Relaxed structures: Fm-3m Ir(110) on Pm-3m HoMg(110)

2 cells of Ir(110) on 1 of HoMg(110), with [001] along [001]; the film is strained by −1.8% and −1.8% in the plane and +1.3% along its normal. The learned potential PET-MAD placed the film on the substrate, for up to three pairs of terminations. DFT then relaxed up to 6 Å on each side of the interface, with the rest of the substrate held and the rest of the film rigid, and the same atoms of each slab alone.

The interface (Ho5Ir18Mg5), relaxed in r2SCAN+rVV10:
28
Lattice="3.7637 0 0 0 5.3226 0 0 0 38.4" pbc="T T F"
Mg 1.88 2.651 7.267
Ho 3.763 5.312 7.423
Ho 3.759 2.66 9.95
Mg 1.882 0 10.035
Ho 0 0 12.678
Mg 1.882 2.661 12.678
Ho 0.001 2.669 15.221
Mg 1.883 0.007 15.536
Mg 1.886 2.69 17.954
Ho 0.007 0.029 18.541
Ir 1.892 1.371 20.268
Ir 1.892 4.009 20.268
Ir 0.01 0.029 21.563
Ir 0.01 2.691 21.624
Ir 1.892 1.356 22.992
Ir 1.892 4.026 22.992
Ir 0.01 0.029 24.366
Ir 0.01 2.691 24.356
Ir 1.892 1.36 25.743
Ir 1.892 4.021 25.743
Ir 0.01 0.029 27.073
Ir 0.01 2.691 27.073
Ir 1.893 1.359 28.465
Ir 1.893 4.02 28.465
Ir 0.013 0.029 29.871
Ir 0.013 2.69 29.871
Ir 1.897 1.359 31.104
Ir 1.897 4.02 31.104

The strained slab of Fm-3m Ir(110) alone (Ir18), relaxed in r2SCAN+rVV10:
18
Lattice="3.7637 0 0 0 5.3226 0 0 0 24" pbc="T T F"
Ir 1.897 1.359 6.627
Ir 1.897 4.021 6.627
Ir 0.015 0.029 7.87
Ir 0.015 2.69 7.87
Ir 1.896 1.36 9.285
Ir 1.896 4.021 9.285
Ir 0.013 0.029 10.644
Ir 0.013 2.691 10.644
Ir 1.895 1.36 12.01
Ir 1.895 4.022 12.01
Ir 0.013 0.03 13.339
Ir 0.013 2.691 13.339
Ir 1.896 1.359 14.731
Ir 1.896 4.021 14.731
Ir 0.016 0.029 16.137
Ir 0.016 2.69 16.137
Ir 1.9 1.359 17.37
Ir 1.9 4.021 17.37
